Relaxed structures from a DFT study of gaseous HfF(NH2); name: amidofluorohafnium

They can include metastable forms and fragments. An ion may have rearranged or come apart. Learned potentials proposed many of the starting structures.

The neutral form of HfF(NH2) (1 F, 2 H, 1 Hf and 1 N atoms, singlet), relaxed in ωB97X-D3(BJ):
5
pbc="F F F"
Hf 0.081 -0.199 -1.206
F -1.153 0.761 -2.286
N 0.28 -0.161 0.779
H -0.207 0.34 1.507
H 0.999 -0.741 1.205

The cation of HfF(NH2) (1 F, 2 H, 1 Hf and 1 N atoms, charge +1, doublet), relaxed in ωB97X-D3(BJ):
5
pbc="F F F"
Hf 0.531 -1.092 0.594
F 1.859 -1.141 -0.68
N -0.577 0.432 0.13
H -1.408 0.757 0.619
H -0.405 1.044 -0.662

The anion of HfF(NH2) (1 F, 2 H, 1 Hf and 1 N atoms, charge -1, doublet), relaxed in ωB97X-D3(BJ):
5
pbc="F F F"
Hf -0.095 -0.163 -1.168
F -1.136 0.756 -2.565
N 0.29 -0.145 0.872
H -0.021 0.394 1.668
H 0.962 -0.842 1.194
